Relaxed structures from a DFT study of NCH2CHN adsorbed on Al/Ni-terminated NiAl(110)

They can include metastable forms and reference structures, such as a clean host or a free molecule. Learned potentials proposed many of the starting structures, and made any amorphous part.

A slab (Al32C2H3N2Ni32), relaxed in rev-vdW-DF2 with the first 32 atoms held:
71
Lattice="9.9787 0 0 -3.3262 9.408 0 0 0 22.5" pbc="T T F"
Ni 0 0 6
Al 2.495 0 6
Ni 4.989 0 6
Al 7.484 0 6
Al -0.832 2.352 6
Ni 1.663 2.352 6
Al 4.158 2.352 6
Ni 6.652 2.352 6
Ni -1.663 4.704 6
Al 0.832 4.704 6
Ni 3.326 4.704 6
Al 5.821 4.704 6
Al -2.495 7.056 6
Ni 0 7.056 6
Al 2.495 7.056 6
Ni 4.989 7.056 6
Al 0.832 1.176 8.037
Ni 3.326 1.176 8.037
Al 5.821 1.176 8.037
Ni 8.316 1.176 8.037
Ni 0 3.528 8.037
Al 2.495 3.528 8.037
Ni 4.989 3.528 8.037
Al 7.484 3.528 8.037
Al -0.832 5.88 8.037
Ni 1.663 5.88 8.037
Al 4.158 5.88 8.037
Ni 6.653 5.88 8.037
Ni -1.663 8.232 8.037
Al 0.832 8.232 8.037
Ni 3.326 8.232 8.037
Al 5.821 8.232 8.037
Al 2.495 0.008 10.038
Al 9.129 2.348 10.031
Ni 1.674 2.353 10.012
Al 4.156 2.352 10.024
Al 0.838 4.71 10.033
Ni 3.342 4.7 10.014
Al 2.499 7.069 10.028
Ni 6.648 9.395 10.044
Al 7.454 0.004 10.062
Ni 6.637 2.371 10.065
Ni -1.662 4.712 10.065
Al 5.834 4.717 10.093
Ni 5.007 7.048 10.079
Al 7.482 7.038 10.061
Ni 0.006 7.066 10.055
Ni 1.628 9.402 10.064
Ni 3.317 1.218 11.948
Ni 0.04 3.468 11.896
Ni 1.73 5.895 11.915
Ni -1.798 8.365 11.925
Ni 8.257 1.222 11.985
Ni 4.926 3.495 11.955
Ni 3.225 8.241 12.001
Al 0.788 1.218 12.149
Ni 6.519 6.019 12.104
Al 5.772 1.184 12.206
Al 2.474 3.542 12.159
Al 7.443 3.527 12.247
Al -0.709 5.812 12.172
Al 4.11 5.885 12.171
Al 5.709 8.318 12.158
Al 0.757 8.23 12.381
N -0.733 7.405 13.245
N 7.835 5.092 13.275
C 7.436 6.025 14.149
C -1.531 7.141 14.446
H -2.034 8.043 14.833
H 6.651 5.813 14.889
H -0.878 6.76 15.263

A slab (Al32C2H3N2Ni32), relaxed in rev-vdW-DF2 with the first 32 atoms held:
71
Lattice="9.9787 0 0 -3.3262 9.408 0 0 0 22.5" pbc="T T F"
Ni 0 0 6
Al 2.495 0 6
Ni 4.989 0 6
Al 7.484 0 6
Al -0.832 2.352 6
Ni 1.663 2.352 6
Al 4.158 2.352 6
Ni 6.652 2.352 6
Ni -1.663 4.704 6
Al 0.832 4.704 6
Ni 3.326 4.704 6
Al 5.821 4.704 6
Al -2.495 7.056 6
Ni 0 7.056 6
Al 2.495 7.056 6
Ni 4.989 7.056 6
Al 0.832 1.176 8.037
Ni 3.326 1.176 8.037
Al 5.821 1.176 8.037
Ni 8.316 1.176 8.037
Ni 0 3.528 8.037
Al 2.495 3.528 8.037
Ni 4.989 3.528 8.037
Al 7.484 3.528 8.037
Al -0.832 5.88 8.037
Ni 1.663 5.88 8.037
Al 4.158 5.88 8.037
Ni 6.653 5.88 8.037
Ni -1.663 8.232 8.037
Al 0.832 8.232 8.037
Ni 3.326 8.232 8.037
Al 5.821 8.232 8.037
Ni 0.004 0 10.006
Al 2.486 0.009 10.033
Ni 4.993 0 10.032
Al 4.153 2.338 10.014
Al -0.833 2.352 10.045
Ni 1.641 2.366 10.008
Ni -1.641 4.703 10.034
Al 5.857 4.676 10.047
Al -2.481 7.052 10.02
Ni 6.652 2.318 10.055
Al 0.855 4.721 10.105
Ni 3.344 4.725 10.084
Al 2.506 7.05 10.083
Ni 4.97 7.035 10.112
Ni 0.042 7.055 10.058
Al 4.155 9.394 10.074
Ni 3.272 1.234 11.912
Ni 5.019 3.389 11.95
Ni 8.353 1.181 11.969
Ni -0.006 3.484 11.993
Ni 6.768 5.875 11.952
Ni -1.678 8.209 11.952
Al 2.486 3.494 12.127
Ni 1.661 5.872 12.145
Ni 3.459 8.211 12.094
Al 5.898 8.227 12.131
Al 0.719 8.293 12.077
Al 0.836 1.158 12.158
Al 7.5 3.499 12.181
Al 4.392 5.664 12.175
Al -0.792 5.858 12.183
Al 5.824 1.133 12.314
N 3.228 6.616 13.213
N 2.026 8.973 13.268
C 2.359 6.785 14.198
C 2.041 8.228 14.529
H 2.191 5.993 14.943
H 1.09 8.338 15.079
H 2.851 8.587 15.199

A slab (Al32C2H3N2Ni32), relaxed in rev-vdW-DF2 with the first 32 atoms held:
71
Lattice="9.9787 0 0 -3.3262 9.408 0 0 0 22.5" pbc="T T F"
Ni 0 0 6
Al 2.495 0 6
Ni 4.989 0 6
Al 7.484 0 6
Al -0.832 2.352 6
Ni 1.663 2.352 6
Al 4.158 2.352 6
Ni 6.652 2.352 6
Ni -1.663 4.704 6
Al 0.832 4.704 6
Ni 3.326 4.704 6
Al 5.821 4.704 6
Al -2.495 7.056 6
Ni 0 7.056 6
Al 2.495 7.056 6
Ni 4.989 7.056 6
Al 0.832 1.176 8.037
Ni 3.326 1.176 8.037
Al 5.821 1.176 8.037
Ni 8.316 1.176 8.037
Ni 0 3.528 8.037
Al 2.495 3.528 8.037
Ni 4.989 3.528 8.037
Al 7.484 3.528 8.037
Al -0.832 5.88 8.037
Ni 1.663 5.88 8.037
Al 4.158 5.88 8.037
Ni 6.653 5.88 8.037
Ni -1.663 8.232 8.037
Al 0.832 8.232 8.037
Ni 3.326 8.232 8.037
Al 5.821 8.232 8.037
Ni 0.013 -0.001 10.028
Al -0.821 2.349 10.023
Ni -1.65 4.707 10.004
Al 0.832 4.706 10.042
Ni 3.318 4.701 10.024
Al 2.489 7.038 10.026
Al -2.495 7.059 10.041
Ni -0.016 7.06 10.014
Al 4.189 9.39 10.04
Al 2.515 0.01 10.088
Ni 5.016 0.012 10.065
Ni 1.706 2.349 10.064
Ni 6.625 2.338 10.109
Al 4.171 2.352 10.087
Al 5.819 4.69 10.083
Ni 4.985 7.024 10.053
Ni 1.607 5.923 11.933
Ni 3.35 8.15 11.939
Ni 8.403 1.171 11.955
Ni -0.007 3.504 11.956
Ni 6.704 5.906 11.971
Ni -1.666 8.195 11.987
Ni 3.286 1.2 12.099
Al 2.402 3.548 12.135
Ni 5.162 3.534 12.12
Al 7.573 3.537 12.123
Al 0.823 8.206 12.119
Al 6.004 1.002 12.177
Al 0.854 1.15 12.178
Al -0.822 5.868 12.162
Al 4.18 5.892 12.229
Al 5.837 8.22 12.183
N 4.727 1.832 13.277
N 3.605 4.432 13.266
C 5.007 2.779 14.164
C 4.001 3.843 14.557
H 5.974 2.758 14.69
H 3.133 3.415 15.093
H 4.486 4.583 15.213

A slab (Al32C2H3N2Ni32), relaxed in rev-vdW-DF2 with the first 32 atoms held:
71
Lattice="9.9787 0 0 -3.3262 9.408 0 0 0 22.5" pbc="T T F"
Ni 0 0 6
Al 2.495 0 6
Ni 4.989 0 6
Al 7.484 0 6
Al -0.832 2.352 6
Ni 1.663 2.352 6
Al 4.158 2.352 6
Ni 6.652 2.352 6
Ni -1.663 4.704 6
Al 0.832 4.704 6
Ni 3.326 4.704 6
Al 5.821 4.704 6
Al -2.495 7.056 6
Ni 0 7.056 6
Al 2.495 7.056 6
Ni 4.989 7.056 6
Al 0.832 1.176 8.037
Ni 3.326 1.176 8.037
Al 5.821 1.176 8.037
Ni 8.316 1.176 8.037
Ni 0 3.528 8.037
Al 2.495 3.528 8.037
Ni 4.989 3.528 8.037
Al 7.484 3.528 8.037
Al -0.832 5.88 8.037
Ni 1.663 5.88 8.037
Al 4.158 5.88 8.037
Ni 6.653 5.88 8.037
Ni -1.663 8.232 8.037
Al 0.832 8.232 8.037
Ni 3.326 8.232 8.037
Al 5.821 8.232 8.037
Al 2.497 0.012 10.015
Ni 1.645 2.378 10.008
Al 4.154 2.361 10.034
Al 0.822 4.709 10.03
Ni 3.322 4.703 10.012
Al 5.817 4.694 10.033
Ni 8.315 4.702 10.031
Al -2.479 7.036 10.045
Ni 4.997 0.016 10.082
Ni 6.658 2.321 10.076
Al 9.143 2.344 10.058
Ni 0.019 7.068 10.051
Al 2.502 7.072 10.082
Ni 4.986 7.085 10.112
Al 4.157 9.405 10.073
Ni 6.638 9.372 10.067
Ni 3.245 1.236 11.9
Ni 1.64 5.828 11.946
Ni -1.602 8.257 11.936
Ni 8.251 1.256 12.039
Ni 4.983 3.518 11.976
Ni 0.019 3.551 11.967
Ni 6.685 5.79 11.958
Al 0.823 1.193 12.11
Al 4.182 5.793 12.137
Ni 3.429 8.103 12.118
Al 5.728 1.226 12.232
Al 2.487 3.537 12.168
Al 7.49 3.527 12.176
Al -0.819 5.884 12.181
Al 6.016 8.08 12.219
Al 0.797 8.253 12.204
N 4.985 9.205 13.238
N 2.142 9.066 13.349
C 2.993 8.437 14.174
C 4.309 9.088 14.533
H 2.688 7.508 14.67
H 7.496 0.664 15.016
H 4.877 8.438 15.22
